Relaxed surfaces of ZnGeN2 (Pna21)

Miller indices refer to the conventional cell with roughly a = 5.5 Å, b = 6.4 Å, c = 5.2 Å. A slab's termination, or an adsorbate's site, needn't be the most stable one. Unless it was free, the lattice is the bulk crystal's, which may come from another functional.

A (010) slab (8 Ge, 16 N and 8 Zn atoms), relaxed in r2SCAN:
32
Lattice="5.1877 0 0 0 5.4466 0 0 0 25.3801" pbc="T T F"
N 2.018 3.193 6.898
Zn 0.139 3.3 7.201
N 4.427 5.055 7.194
Ge 2.674 4.761 7.33
N 1.843 0.397 8.565
Zn 2.592 2.255 8.591
Ge 5.165 0.441 8.656
N 4.616 2.208 8.762
N 4.626 4.939 10.191
Ge 5.183 3.162 10.277
Zn 2.585 5.012 10.316
N 1.858 3.101 10.36
N 4.448 2.383 11.786
Zn 5.176 0.476 11.888
Ge 2.587 2.332 11.877
N 2.027 0.56 11.993
N 2.027 3.283 13.387
Zn 5.176 3.2 13.492
Ge 2.587 5.055 13.504
N 4.448 5.106 13.594
N 1.858 0.377 15.02
Ge 5.183 0.438 15.103
Zn 2.585 2.289 15.064
N 4.626 2.216 15.189
N 4.616 4.931 16.618
Ge 5.165 3.164 16.725
N 1.843 3.12 16.815
Zn 2.592 4.979 16.789
Ge 2.674 2.038 18.05
Zn 0.139 0.577 18.179
N 4.427 2.332 18.186
N 2.018 0.469 18.482

A (120) slab (16 Ge, 32 N and 16 Zn atoms), relaxed in r2SCAN:
64
Lattice="5.1877 0 0 0 12.6467 0 0 0 23.4239" pbc="T T F"
N 1.909 10.968 6.947
N 2.015 1.657 7
N 2.011 4.679 7.248
N 1.858 7.701 7.189
Zn 0.16 1.508 7.302
Zn 0.107 4.647 7.385
Ge 0.131 7.817 7.428
Ge 0.241 10.974 7.364
Zn 2.604 12.631 7.742
N 4.425 6.348 7.949
Zn 2.596 9.419 7.883
N 4.581 9.4 7.864
Ge 2.546 3.059 7.965
Ge 2.556 6.212 8.007
N 4.59 12.437 8.058
N 4.422 3.086 8.158
N 1.843 3.028 9.756
N 2.036 6.322 9.829
Ge 5.18 3.001 9.876
N 1.831 12.404 9.884
Ge 5.175 12.52 9.877
Zn 0.009 6.172 9.95
Zn 0.004 9.396 9.98
N 2.022 9.382 9.969
Zn 2.552 1.439 10.748
N 4.589 1.43 10.678
N 4.423 11.064 10.741
N 4.603 4.487 10.85
Zn 2.566 4.582 10.773
Ge 2.582 7.808 10.783
Ge 2.558 10.979 10.772
N 4.45 7.792 10.918
N 1.856 7.71 12.506
Ge 5.176 7.694 12.641
N 2.009 11.015 12.574
N 1.996 1.425 12.746
Zn 5.146 1.416 12.676
N 1.829 4.438 12.683
Ge 5.152 4.523 12.651
Zn 5.16 10.92 12.651
Zn 2.598 6.106 13.444
Ge 2.581 2.982 13.547
N 4.425 3.098 13.54
N 4.616 6.12 13.455
Zn 2.603 9.33 13.474
Ge 2.586 12.501 13.548
N 4.629 9.181 13.595
N 4.437 12.474 13.668
N 1.828 12.416 15.266
N 1.996 3.065 15.366
Ge 5.15 9.29 15.417
Zn 0.002 6.083 15.541
N 1.831 9.154 15.475
Ge 5.139 12.443 15.459
N 1.987 6.102 15.56
Zn 0.01 2.871 15.682
Ge 2.725 7.686 15.996
Zn 2.701 10.855 16.039
Zn 2.753 1.348 16.122
Ge 2.835 4.528 16.06
N 4.452 7.801 16.235
N 4.605 10.824 16.176
N 4.609 1.198 16.424
N 4.503 4.534 16.477

A (110) slab (12 Ge, 24 N and 12 Zn atoms), relaxed in r2SCAN with the first 16 atoms held:
48
Lattice="5.1877 0 0 0 8.4227 0 0 0 25.7146" pbc="T T F"
Zn 0.001 3.207 11.125
N 2.039 3.179 11.249
Ge 2.599 1.417 11.497
N 4.46 1.378 11.605
Ge 0.005 6.168 12.134
N 1.866 6.055 12.154
Ge 2.599 4.398 12.539
N 4.46 4.511 12.519
N 1.866 0.765 13.068
Ge 0.005 0.727 13.176
N 4.633 7.387 13.424
Zn 2.595 7.36 13.548
Zn 0.001 3.738 14.244
N 2.039 3.865 14.237
N 4.633 1.8 14.59
Zn 2.595 1.928 14.583
N 2.003 8.095 7.072
Zn 0.091 8.038 7.228
N 4.434 6.302 7.46
Ge 2.687 6.538 7.617
N 1.84 2.559 8.049
Ge 0.042 2.679 7.97
Ge 2.575 0.939 8.33
N 4.438 1.016 8.303
N 1.839 5.625 8.906
Ge 5.165 5.606 9.017
N 4.61 3.871 9.276
Zn 2.59 3.81 9.39
Zn 0.011 0.241 10.116
N 2.052 0.346 10.052
N 4.636 6.711 10.414
Zn 2.604 6.864 10.505
Zn 5.187 6.74 15.315
N 2.042 6.734 15.365
Ge 2.606 4.98 15.645
N 4.468 4.908 15.716
N 1.854 1.171 16.303
Ge 5.181 1.295 16.345
N 4.451 8.053 16.695
Ge 2.578 7.934 16.757
N 1.859 4.323 17.239
Zn 2.692 2.556 17.432
Ge 5.162 4.259 17.389
N 4.607 2.519 17.552
Zn 0.117 7.076 18.26
N 1.987 7.396 18.377
Zn 2.737 5.658 18.57
N 4.598 5.354 18.716

A (210) slab (20 Ge, 40 N and 20 Zn atoms), relaxed in r2SCAN with the first 28 atoms held:
80
Lattice="5.1877 0 0 0 13.956 0 0 0 25.9918" pbc="T T F"
Zn 0.001 7.061 10.908
N 2.039 7.184 10.94
N 4.633 10.788 11.212
Zn 2.595 10.725 11.322
N 1.866 12.614 11.408
Ge 0.005 12.545 11.5
Ge 2.599 2.284 11.985
N 4.46 2.397 11.999
N 1.866 3.98 12.11
Ge 0.005 4.093 12.124
Ge 2.599 7.788 12.609
N 4.46 7.719 12.701
Zn 0.001 9.608 12.787
N 2.039 9.545 12.897
N 4.633 13.149 13.169
Zn 2.595 13.272 13.201
Zn 0.001 1.146 13.416
N 2.039 1.269 13.447
N 4.633 4.873 13.719
Zn 2.595 4.81 13.83
N 1.866 6.698 13.916
Ge 0.005 6.63 14.007
Ge 2.599 10.324 14.492
N 4.46 10.438 14.506
N 1.866 12.021 14.617
Ge 0.005 12.134 14.632
Ge 2.599 1.873 15.117
N 4.46 1.804 15.208
Ge 2.629 0.149 6.994
N 4.441 0.225 6.976
N 1.867 1.828 7.102
Ge 0.12 1.708 7.373
N 4.452 5.612 7.691
Ge 2.704 5.792 7.918
N 2.005 7.427 7.896
Zn 0.082 7.379 7.996
N 4.621 10.989 8.094
Zn 0.013 12.808 8.293
Zn 2.751 11.186 8.366
N 2.023 13.065 8.421
N 4.623 2.741 8.695
Zn 2.617 2.651 8.793
N 1.861 4.511 8.861
Ge 0.003 4.485 8.96
Ge 2.592 8.25 9.482
N 4.446 8.327 9.49
Ge 5.16 10.077 9.541
N 1.842 9.911 9.584
Ge 2.614 13.693 10.112
N 4.469 13.635 10.166
Zn 0.015 1.518 10.363
N 2.043 1.506 10.368
N 4.641 5.092 10.629
Zn 2.608 5.244 10.774
Zn 0.004 3.671 15.318
N 2.045 3.645 15.366
N 4.639 7.212 15.683
Zn 2.592 7.359 15.715
Zn 0.017 9.18 15.882
N 2.057 9.299 15.959
N 4.619 12.924 16.204
N 1.865 0.787 16.425
Zn 2.602 12.87 16.429
Ge 5.181 0.718 16.576
Ge 2.567 4.345 17.063
N 4.443 4.479 17.054
N 1.851 6.075 17.128
Ge 5.182 6.151 17.164
Zn 0.13 11.732 17.641
Ge 2.542 10.062 17.678
N 4.419 9.947 17.765
N 2.01 11.744 17.894
Zn 2.755 1.624 18.116
N 4.617 1.256 18.203
Zn 0.117 3.057 18.267
N 1.99 3.345 18.449
Zn 2.667 7.099 18.597
N 4.585 7.012 18.703
Ge 0.091 8.661 18.685
N 1.834 8.822 18.889

A (320) slab (28 Ge, 56 N and 28 Zn atoms), relaxed in r2SCAN with the first 48 atoms held:
112
Lattice="5.1877 0 0 0 22.1393 0 0 0 26.6047" pbc="T T F"
N 4.633 11.475 11.594
N 1.866 13.311 11.582
Ge 2.599 0.38 11.741
Zn 0.001 2.208 11.712
N 4.633 5.769 11.691
Zn 2.595 5.895 11.708
Zn 0.001 7.738 11.714
N 2.039 7.864 11.732
Zn 2.595 11.425 11.711
Ge 0.005 13.253 11.681
Ge 2.599 16.979 11.744
N 4.46 17.093 11.746
N 1.866 18.679 11.677
Ge 0.005 18.793 11.678
N 4.46 0.322 11.84
N 2.039 2.157 11.829
N 4.633 19.749 13.174
N 1.866 21.584 13.163
Ge 2.599 3.113 13.325
N 4.46 3.227 13.326
N 1.866 4.813 13.257
Ge 0.005 4.927 13.259
Ge 2.599 8.653 13.322
Zn 0.001 10.481 13.292
N 4.633 14.042 13.271
Zn 2.595 14.168 13.289
Zn 0.001 16.011 13.295
N 2.039 16.137 13.312
Zn 2.595 19.698 13.291
Ge 0.005 21.526 13.261
N 4.46 8.595 13.421
N 2.039 10.43 13.409
N 1.866 7.718 14.743
N 4.633 5.882 14.755
Ge 0.005 7.66 14.842
N 1.866 13.086 14.838
Ge 0.005 13.2 14.839
N 4.633 0.176 14.852
Zn 2.595 0.302 14.869
Zn 0.001 2.144 14.876
N 2.039 2.271 14.893
Zn 2.595 5.832 14.872
Ge 2.599 11.386 14.905
N 4.46 11.5 14.907
Ge 2.599 16.926 14.903
Zn 0.001 18.754 14.873
N 4.46 16.868 15.001
N 2.039 18.704 14.99
N 4.441 19.774 7.106
N 2.013 21.604 7.083
Zn 0.105 21.489 7.21
Ge 2.702 19.962 7.304
N 4.639 16.976 8.392
N 1.838 18.794 8.355
Ge 2.57 0.476 8.537
N 4.432 0.584 8.488
N 1.853 2.149 8.543
Ge 2.596 5.989 8.525
Ge 5.15 18.676 8.46
N 2.015 7.759 8.636
N 4.412 5.955 8.721
Zn 0.116 7.642 8.716
Zn 2.773 17.074 8.67
Ge 0.112 2.132 8.796
N 4.58 3.232 10.004
N 1.849 5.033 9.999
Zn 5.179 16.066 10.015
Zn 2.567 3.194 10.137
Ge 0 5.022 10.073
Ge 2.566 8.691 10.101
N 4.437 8.843 10.071
N 1.882 10.412 10.122
N 4.657 19.626 10.067
N 2.059 21.728 10.117
N 2.016 16.011 10.2
Zn 2.625 19.76 10.186
Zn 0.018 21.54 10.197
N 4.476 14.194 10.268
Ge 0.141 10.376 10.355
Ge 2.733 14.364 10.422
Zn 2.708 14.222 16.234
Zn 0.188 10.372 16.269
N 4.622 14.148 16.277
N 1.859 15.978 16.338
N 4.614 8.478 16.439
N 2.061 10.58 16.423
N 1.858 21.354 16.405
Ge 2.604 3.093 16.496
Zn 0.021 4.833 16.46
Ge 5.165 15.896 16.498
N 4.457 19.766 16.499
Ge 5.184 21.466 16.479
N 4.466 3.004 16.551
N 2.054 4.875 16.563
Zn 2.597 8.74 16.559
Ge 2.585 19.637 16.567
Zn 2.69 0.368 17.78
Ge 0.125 7.418 17.759
N 4.605 0.307 17.887
N 1.858 2.139 17.925
N 1.867 7.506 17.927
Zn 2.755 17.066 17.915
Zn 0.125 18.493 17.856
N 4.611 16.706 18.012
Ge 5.165 2.042 18.078
N 1.993 18.805 18.053
Ge 2.561 5.807 18.186
N 4.442 5.911 18.16
Zn 2.751 3.203 19.491
Zn 0.164 4.594 19.514
N 4.603 2.846 19.593
N 2.013 4.96 19.665

A (110) slab (24 Ge, 48 N and 24 Zn atoms), relaxed in r2SCAN:
96
Lattice="5.1877 0 0 0 16.8454 0 0 0 26.7562" pbc="T T F"
N 2.007 0.361 6.894
Zn 0.171 16.804 7.067
N 4.589 15.054 7.26
Zn 2.745 15.496 7.359
N 2.011 3.161 8.119
N 1.991 11.607 8.136
Zn 0.109 3.038 8.234
Zn 0.07 11.601 8.239
Ge 2.548 1.383 8.261
N 4.42 1.341 8.46
N 4.441 9.817 8.506
Ge 2.692 10.065 8.654
Ge 5.149 14.619 8.899
N 1.833 14.498 8.996
N 1.863 6.042 9.1
N 4.43 4.491 9.342
Ge 2.559 4.341 9.351
Ge 0.127 6.042 9.353
Ge 2.579 12.898 9.38
N 4.433 12.934 9.396
Ge 5.172 0.682 10.04
N 1.841 0.773 9.952
N 1.854 9.134 9.957
Ge 5.183 9.137 10.05
N 4.612 7.389 10.336
N 4.611 15.776 10.32
Zn 2.6 7.323 10.424
Zn 2.57 15.802 10.396
N 2.039 3.866 11.113
Zn 5.182 12.216 11.13
N 2.035 12.298 11.111
Zn 0.013 3.659 11.178
Zn 2.57 1.888 11.435
N 4.608 1.781 11.468
N 4.636 10.212 11.468
Zn 2.601 10.405 11.511
Zn 5.173 15.17 12.144
Zn 0.015 6.711 12.251
N 2.042 6.702 12.296
N 2.024 15.127 12.292
Ge 2.593 4.914 12.527
Ge 2.589 13.387 12.528
N 4.459 4.896 12.637
N 4.45 13.316 12.652
N 1.848 1.161 13.196
Ge 5.175 1.256 13.174
N 1.866 9.569 13.182
Ge 0.005 9.699 13.172
Ge 2.599 7.911 13.584
N 4.46 8.042 13.574
Ge 2.581 16.355 13.583
N 4.441 16.45 13.56
N 1.857 4.295 14.105
N 1.866 12.714 14.12
Ge 5.183 4.224 14.228
Ge 5.187 12.697 14.23
N 4.617 2.483 14.464
Zn 2.609 10.9 14.505
N 4.636 10.908 14.46
Zn 2.579 2.44 14.612
Zn 0.007 7.205 15.245
N 2.042 7.399 15.288
Zn 5.164 15.723 15.322
N 2.014 15.829 15.288
N 4.629 5.312 15.646
Zn 2.588 5.395 15.626
N 4.633 13.745 15.644
Zn 2.607 13.952 15.578
Zn 0.007 10.287 16.333
N 2.017 1.835 16.436
Zn 5.164 1.809 16.36
N 2.018 10.222 16.42
Ge 2.578 0.083 16.717
Ge 2.589 8.474 16.706
N 4.447 8.477 16.799
N 4.435 16.838 16.804
N 1.839 4.677 17.36
Ge 5.173 4.712 17.376
Ge 2.721 11.569 17.404
N 1.836 13.12 17.414
Ge 5.153 13.269 17.405
N 4.457 11.569 17.656
N 4.427 3.113 17.76
Ge 2.556 2.992 17.857
Ge 0.099 7.546 18.102
N 1.847 7.794 18.25
N 1.826 16.27 18.296
Zn 2.664 6.009 18.517
Zn 2.703 14.573 18.522
Ge 5.142 16.228 18.495
N 4.585 6.004 18.62
N 4.605 14.449 18.637
Zn 0.151 2.114 19.397
N 1.996 2.556 19.496
Zn 2.764 0.807 19.69
N 4.6 0.404 19.862

A (210) slab (40 Ge, 80 N and 40 Zn atoms), relaxed in r2SCAN:
160
Lattice="5.1877 0 0 0 27.912 0 0 0 26.6165" pbc="T T F"
N 4.462 0.255 6.919
N 1.871 1.861 7.037
Ge 2.712 0.294 7.223
Ge 0.118 1.765 7.341
N 4.454 5.66 7.679
N 4.408 19.509 7.713
Ge 2.707 5.855 7.907
N 1.998 7.476 7.895
Ge 2.666 19.666 7.93
N 1.978 21.325 7.905
Zn 0.077 7.446 7.992
Zn 0.06 21.218 8.02
N 4.607 11.047 8.116
N 4.622 24.949 8.079
Zn 2.759 11.435 8.329
Zn 0.014 26.745 8.297
N 2.006 13.194 8.447
Zn 2.754 25.077 8.357
N 2.026 27.018 8.383
Zn 0.151 12.8 8.507
N 4.629 2.78 8.658
N 4.584 16.587 8.714
Zn 2.618 2.725 8.816
N 1.862 4.549 8.83
Ge 0.006 4.546 8.949
Ge 5.111 18.263 8.931
N 1.803 18.392 8.854
Zn 2.708 16.598 8.994
Ge 2.589 8.335 9.471
N 4.442 8.364 9.495
Ge 5.158 10.127 9.541
Ge 2.577 22.158 9.455
N 4.432 22.267 9.475
Ge 5.155 23.985 9.512
N 1.843 9.974 9.598
N 1.835 23.847 9.566
Ge 2.561 13.697 10.077
Ge 2.613 27.641 10.125
N 4.465 27.585 10.126
N 4.426 13.627 10.241
Zn 5.172 15.491 10.202
N 2.046 1.506 10.325
Zn 0.021 1.508 10.353
N 1.995 15.444 10.459
N 4.646 5.13 10.62
N 4.624 19.055 10.644
Zn 2.586 19.159 10.739
Zn 2.614 5.299 10.766
Zn 0 7.135 10.921
N 2.043 7.227 10.925
Zn 5.166 20.987 10.919
N 2.026 21.134 10.93
N 4.625 24.714 11.187
Zn 2.585 10.781 11.324
N 4.623 10.783 11.26
Zn 2.587 24.638 11.33
N 1.851 26.548 11.361
N 1.843 12.632 11.495
Ge 5.172 12.555 11.527
Ge 5.171 26.458 11.463
N 4.454 2.418 11.939
Ge 2.596 2.288 11.965
Ge 2.581 16.23 12.018
N 1.867 3.99 12.051
Ge 0.007 4.105 12.102
N 4.433 16.348 12.059
N 1.841 17.933 12.132
Ge 5.161 18.043 12.113
Ge 2.596 7.807 12.616
Ge 2.582 21.738 12.606
N 4.458 7.727 12.714
N 4.443 21.672 12.697
Zn 0 9.629 12.768
Zn 5.173 23.558 12.773
N 2.035 9.549 12.931
N 2.022 23.492 12.889
N 4.614 27.101 13.105
N 4.614 13.151 13.236
Zn 2.581 13.294 13.211
Zn 2.584 27.218 13.202
Zn 5.174 1.124 13.405
N 2.02 1.267 13.381
Zn 5.178 15.111 13.414
N 2.021 15.229 13.512
N 4.629 4.869 13.686
N 4.616 18.838 13.728
Zn 2.594 4.789 13.849
Zn 2.579 18.772 13.843
N 1.864 6.691 13.903
N 1.85 20.658 13.92
Ge 0.002 6.611 14.001
Ge 5.176 20.591 14.011
Ge 2.601 10.313 14.514
Ge 2.567 24.287 14.503
N 4.434 24.397 14.485
N 4.461 10.427 14.565
N 1.839 25.982 14.557
Ge 5.175 26.1 14.599
N 1.86 12 14.677
Ge 0.002 12.13 14.652
N 4.437 1.785 15.122
Ge 2.578 1.862 15.089
Ge 2.577 15.872 15.153
Zn 5.179 3.637 15.292
N 4.445 15.782 15.255
Zn 5.181 17.692 15.287
N 2.029 3.635 15.356
N 2.031 17.615 15.429
N 4.637 7.19 15.691
Zn 2.594 7.282 15.695
N 4.62 21.196 15.687
Zn 2.572 21.343 15.698
Zn 0.02 9.119 15.851
Zn 5.179 23.17 15.877
N 2.052 9.288 15.996
N 2.03 23.275 15.973
N 4.589 26.886 16.158
Zn 2.614 12.91 16.263
N 4.64 12.912 16.291
N 1.832 0.791 16.376
Zn 2.578 26.839 16.414
Ge 5.154 0.721 16.54
Ge 0.02 14.689 16.492
N 1.871 14.745 16.49
N 4.437 4.443 17.018
Ge 2.565 4.291 17.075
N 1.848 6.053 17.121
Ge 5.183 6.083 17.145
Ge 2.561 18.344 17.104
N 4.429 18.483 17.05
N 1.838 20.063 17.141
Ge 5.171 20.172 17.162
Zn 0.114 25.732 17.622
Ge 2.599 9.871 17.668
Ge 2.517 24.067 17.685
N 4.456 9.869 17.786
Zn 0.024 11.693 17.801
N 4.396 23.937 17.762
N 1.99 25.742 17.902
N 2.035 11.638 17.959
Zn 2.745 1.618 18.11
N 4.6 1.223 18.17
N 4.619 15.312 18.234
Zn 0.165 2.983 18.288
Zn 2.608 15.585 18.319
Zn 0.16 17.253 18.259
N 2.013 3.371 18.501
N 2.028 17.381 18.537
Zn 2.671 6.971 18.625
Zn 2.654 21.112 18.597
N 4.592 6.942 18.722
Ge 0.113 8.563 18.709
N 4.572 21.005 18.712
Ge 0.072 22.664 18.687
N 1.86 8.758 18.938
N 1.814 22.821 18.904
Ge 2.712 12.653 19.276
Ge 0.118 14.124 19.394
N 4.464 12.557 19.579
N 1.868 14.163 19.698
